Relaxed structures from a DFT study of an O vacancy near the interface of amorphous HfO2 on amorphous In3GaZn2O8

They can include metastable forms and reference structures, such as a clean host or a free molecule. Learned potentials proposed many of the starting structures, and made any amorphous part.

A reaction's end (Ga10Hf40In30O159Zn20), relaxed in HSE06:
259
Lattice="11 0 0 0 11 0 0 0 26.6804" pbc="T T T"
O 4.339 5.743 0.287
In 1.704 9.264 0.292
O 4.644 0.093 0.611
O 3.478 8.286 0.681
Ga 0.801 4.048 0.755
In 9.315 1.908 0.896
O 10.486 5.417 0.928
O 0.362 7.826 1.135
Zn 4.86 1.913 1.173
O 7.43 9.899 1.243
O 7.029 5.284 1.398
Zn 6.854 7.337 1.43
O 8.796 7.415 1.599
In 9.593 9.43 1.791
O 1.932 5.086 1.924
O 0.696 10.253 1.898
O 0.439 2.698 1.998
In 4.719 9.563 2.008
In 3.655 6.527 2.05
Zn 7.197 0.455 2.363
In 1.624 1.041 2.422
Zn 5.907 4.122 2.397
In 8.867 5.298 2.376
Ga 0.714 6.46 2.377
O 3.393 2.178 2.522
O 9.198 0.344 2.612
O 6.244 2.253 2.641
O 5.357 7.664 2.726
O 9.049 3.295 2.972
O 3.032 10.434 3.073
O 2.118 7.349 3.229
Zn 2.978 3.903 3.299
O 4.599 5.074 3.415
O 5.746 10.684 3.543
O 10.496 5.967 3.662
In 1.485 9.192 3.749
Zn 4.239 0.905 3.861
O 10.274 9.082 3.916
Zn 7.652 2.466 4.045
In 10.909 3.506 4.053
O 0.605 1.33 4.345
O 7.884 5.689 4.286
In 9.866 0.111 4.587
In 5.738 6.612 4.661
In 9.2 7.412 4.681
O 1.806 4.036 4.794
O 7.238 8.145 4.847
O 7.926 0.71 5.021
In 6.591 9.963 5.363
O 3.436 1.341 5.519
O 9.787 3.767 5.743
O 3.802 6.922 5.68
O 7.04 3.136 5.774
O 1.803 9.245 5.794
Ga 8.062 4.7 5.907
In 1.5 1.162 6.284
In 2.576 5.288 6.253
O 4.701 9.726 6.343
O 6.282 5.564 6.367
O 10.635 0.039 6.546
Ga 3.33 8.47 6.55
O 9.844 7.931 6.574
Ga 4.212 0.419 6.925
Zn 5.473 3.619 6.904
In 7.576 1.441 7.031
Zn 0.276 9.159 7.003
O 7.404 10.367 7.248
O 5.516 1.58 7.431
O 3.803 4.274 7.522
O 8.742 5.325 7.541
O 1 5.542 7.518
In 10.557 4.003 7.719
O 2.693 0.293 7.923
O 0.826 2.268 7.946
Ga 9.114 7.06 7.975
O 9.064 2.312 8.111
Zn 6.356 6.063 8.192
O 2.839 8.107 8.292
In 10.286 0.581 8.587
O 6.311 4.086 8.832
O 7.509 7.574 8.778
O 0.459 9.766 8.879
Zn 1.466 6.737 9.008
In 7.003 9.668 9.123
O 10.389 7.03 9.308
Zn 5.393 1.316 9.44
Zn 2.113 1.938 9.378
In 2.606 9.791 9.54
In 4.294 4.47 9.566
O 4.972 10.387 9.608
O 7.264 1.25 9.73
In 8.005 3.374 9.762
O 10.031 4.241 9.82
O 9.022 10.044 9.756
O 3.966 2.461 9.902
O 5.261 6.419 9.85
O 2.653 5.658 10.265
Ga 10.489 8.804 10.274
O 10.417 1.199 10.534
O 1.313 8.032 10.715
O 2.309 0.447 10.752
Ga 9.793 5.912 10.795
In 6.998 7.058 11
In 3.773 7.187 11.137
O 1.639 2.962 11.199
O 8.002 5.27 11.175
O 6.617 9.071 11.178
In 8.509 0.587 11.252
O 9.15 7.665 11.345
In 10.602 3.029 11.593
O 3.541 9.142 11.587
Ga 5.136 10.126 11.566
O 8.503 2.704 11.771
Zn 0.752 0.382 11.851
In 3.558 1.921 11.932
O 4.043 4.065 12.115
In 2.031 4.782 12.111
O 10.803 9.686 12.094
O 5.419 0.885 12.232
O 10.874 5.238 12.175
O 5.404 6.749 12.555
In 1.335 8.329 12.785
Zn 8.045 4.215 12.907
O 8.062 10.698 13.026
In 9.13 8.802 13.097
O 10.83 1.515 13.159
O 2.6 6.592 13.173
Ga 4.976 5.095 13.273
O 2.626 1.001 13.564
O 5.213 9.855 13.672
O 6.394 4.095 13.802
O 10.712 7.5 13.864
O 1.24 3.932 13.952
Zn 5.885 8.05 13.979
O 7.742 7.745 14.105
Hf 6.376 0.414 14.206
Zn 3.386 10.366 14.324
O 9.207 4.598 14.407
Hf 10.986 5.588 14.364
Zn 9.81 0.725 14.699
Hf 1.204 2.033 14.677
O 2.246 8.769 14.656
O 4.33 5.298 15.011
O 5.231 1.926 15.096
Hf 3.154 6.998 15.338
O 8.096 0.454 15.385
O 0.515 10.948 15.385
Zn 8.309 6.715 15.568
O 10.46 2.433 15.655
O 4.915 7.975 15.674
Hf 5.834 3.9 15.772
O 1.507 5.913 15.799
O 2.492 2.364 16.212
O 10.03 5.954 16.239
O 5.887 10.757 16.172
O 3.15 10.704 16.285
O 7.499 2.812 16.381
Hf 9.276 3.861 16.413
O 6.968 5.452 16.381
Hf 1.397 9.727 16.658
Hf 4.364 1.2 16.831
O 7.671 7.939 17.059
Hf 5.844 8.931 17.195
Hf 7.812 0.922 17.306
O 4.66 3.406 17.34
O 2.51 7.82 17.252
O 10.829 8.291 17.369
O 0.188 4.118 17.562
Hf 0.681 6.415 17.619
O 9.5 10.684 17.654
Hf 2.071 3.319 17.885
O 9.285 2.086 18.205
O 8.681 4.663 18.189
O 5.963 1.268 18.297
Hf 7.116 6.017 18.343
Hf 9.077 8.807 18.332
O 5.35 7.388 18.429
O 4.535 9.893 18.529
O 7.256 10.031 18.517
O 1.327 10.668 18.46
O 3.394 1.877 18.662
O 2.223 5.189 18.682
O 0.933 2.141 19.091
Hf 10.525 0.568 19.196
O 6.032 4.788 19.326
Hf 5.261 2.985 19.422
Hf 10.117 3.677 19.385
Hf 3.668 8.148 19.397
O 10.739 5.891 19.477
O 8.395 7.181 19.476
O 1.563 7.735 19.754
O 10.054 9.479 19.991
Hf 5.938 10.704 20.023
Hf 2.531 0.666 20.068
O 6.859 2.398 20.463
Hf 1.584 5.78 20.609
O 3.677 6.538 20.622
O 4.542 1.023 20.711
O 9.859 1.946 20.652
O 8.762 4.499 20.67
O 2.768 9.723 20.75
O 5.128 9.03 20.908
O 0.669 0.186 20.968
O 0.524 4 20.993
O 4.317 3.663 21.121
Hf 9.373 6.33 21.103
Hf 0.76 9.081 21.185
O 7.376 10.638 21.379
O 2.329 1.9 21.71
Hf 7.562 3.472 21.901
O 0.166 6.984 21.867
Hf 0.329 2.134 22.051
O 8.103 7.576 22.054
Hf 4.426 5.467 22.202
O 6.455 5.15 22.348
O 2.303 5.625 22.507
Hf 4.154 2.138 22.635
Hf 3.978 9.136 22.61
Hf 8.276 9.482 22.606
O 2.027 8.573 22.833
O 10.274 9.398 22.777
O 8.919 5.334 23.018
O 4.331 0.05 23.145
O 6.256 2.289 23.181
O 8.966 2.563 23.174
O 4.814 7.311 23.219
O 4.102 4.027 23.617
O 0.549 0.703 23.656
Hf 7.309 6.509 23.743
O 0.474 3.258 23.756
Hf 1.38 6.862 23.797
O 7.238 8.584 24.14
O 8.602 10.848 24.282
Hf 7.569 1.71 24.51
Hf 9.795 4.191 24.507
O 3.268 1.876 24.567
Hf 10.581 10.231 24.687
O 3.973 9.178 24.788
O 10.968 5.895 24.88
O 5.808 5.768 24.964
O 2.833 6.26 25.012
O 0.607 8.448 25.228
Hf 4.109 0.129 25.276
O 6.269 0.314 25.289
Hf 1.142 1.865 25.255
O 8.005 3.489 25.32
O 8.455 6.246 25.435
Hf 4.523 7.328 25.536
Hf 3.821 4.27 25.592
Hf 7.327 9.68 25.924
O 2.2 0.064 26.019
O 10.74 0.603 26.127
O 10.648 3.191 26.133
O 9.325 9.092 26.151
O 2.18 3.425 26.339
Zn 6.764 4.631 26.28
Hf 10.063 7.091 26.332
O 5.251 3.202 26.483
O 6.106 8.188 26.509
